Relaxed structures: P42/mnm SnO2(110) on Pn-3m SiC2N4(110)

3 cells of SnO2(110) on 1 of SiC2N4(110), with [1-10] along [001]; the film is strained by −1.2% and −2.3% in the plane and +1.1% along its normal. The learned potential PET-MAD placed the film on the substrate, for up to three pairs of terminations. DFT then relaxed up to 6 Å on each side of the interface, with the rest of the substrate held and the rest of the film rigid, and the same atoms of each slab alone.

The strained slab of P42/mnm SnO2(110) alone (72 O and 36 Sn atoms), relaxed in r2SCAN+rVV10:
108
Lattice="6.6394 0 0 0 9.3895 0 0 0 33.6" pbc="T T F"
O 6.188 0.272 6.944
O 6.188 3.402 6.945
O 6.188 6.532 6.945
Sn 6.186 1.837 8.133
Sn 6.186 4.967 8.134
Sn 6.186 8.097 8.133
O 1.627 1.837 8.167
O 4.105 1.837 8.162
O 1.627 4.967 8.168
O 4.105 4.967 8.162
O 1.627 8.097 8.167
O 4.105 8.097 8.162
Sn 2.866 0.272 8.435
Sn 2.867 3.402 8.435
Sn 2.867 6.532 8.435
O 6.184 0.272 9.606
O 6.184 3.402 9.606
O 6.184 6.532 9.606
O 2.87 0.273 10.42
O 2.87 3.402 10.42
O 2.87 6.532 10.42
Sn 6.188 0.272 11.653
O 0.854 1.837 11.714
O 4.883 1.837 11.718
Sn 6.188 3.402 11.653
O 0.854 4.967 11.714
O 4.882 4.967 11.719
Sn 6.188 6.532 11.653
O 0.854 8.096 11.714
O 4.883 8.096 11.718
Sn 2.868 1.837 11.761
Sn 2.868 4.967 11.761
Sn 2.868 8.097 11.761
O 2.866 0.273 13.036
O 2.866 3.402 13.036
O 2.866 6.532 13.036
O 6.191 0.272 13.773
O 6.191 3.401 13.773
O 6.191 6.531 13.773
Sn 2.871 0.273 15.103
O 1.578 1.831 15.105
O 4.164 1.845 15.098
Sn 6.191 1.837 15.103
Sn 2.871 3.403 15.103
O 1.578 4.961 15.105
O 4.164 4.974 15.098
Sn 6.191 4.967 15.103
Sn 2.871 6.532 15.103
O 1.578 8.091 15.105
O 4.164 8.104 15.098
Sn 6.191 8.097 15.103
O 6.186 0.273 16.432
O 6.186 3.402 16.432
O 6.186 6.532 16.432
O 2.871 0.272 17.169
O 2.871 3.401 17.169
O 2.871 6.531 17.169
Sn 6.191 0.273 18.499
O 0.844 1.845 18.494
Sn 2.871 1.837 18.499
O 4.898 1.831 18.5
Sn 6.191 3.403 18.499
O 0.844 4.974 18.494
Sn 2.871 4.967 18.499
O 4.898 4.961 18.5
Sn 6.191 6.532 18.499
O 0.844 8.104 18.494
Sn 2.871 8.097 18.499
O 4.898 8.091 18.5
O 2.866 0.273 19.828
O 2.866 3.402 19.828
O 2.866 6.532 19.828
O 6.191 0.272 20.565
O 6.191 3.401 20.565
O 6.191 6.531 20.565
Sn 6.188 1.837 21.84
Sn 6.188 4.966 21.84
Sn 6.188 8.096 21.84
Sn 2.869 0.272 21.941
O 1.565 1.837 21.893
O 4.171 1.837 21.88
Sn 2.869 3.401 21.941
O 1.565 4.966 21.893
O 4.171 4.967 21.88
Sn 2.869 6.531 21.941
O 1.565 8.096 21.893
O 4.171 8.097 21.88
O 6.182 0.272 23.177
O 6.182 3.402 23.177
O 6.182 6.532 23.177
O 2.88 0.27 23.996
O 2.88 3.399 23.996
O 2.88 6.529 23.996
Sn 6.189 0.273 25.169
Sn 6.189 3.403 25.169
Sn 6.189 6.532 25.169
O 0.788 1.838 25.439
O 0.788 4.968 25.439
O 0.788 8.098 25.439
Sn 2.87 1.836 25.461
O 4.954 1.837 25.463
Sn 2.87 4.966 25.461
O 4.954 4.967 25.463
Sn 2.87 8.096 25.461
O 4.954 8.097 25.463
O 2.859 0.272 26.652
O 2.859 3.402 26.652
O 2.859 6.532 26.652
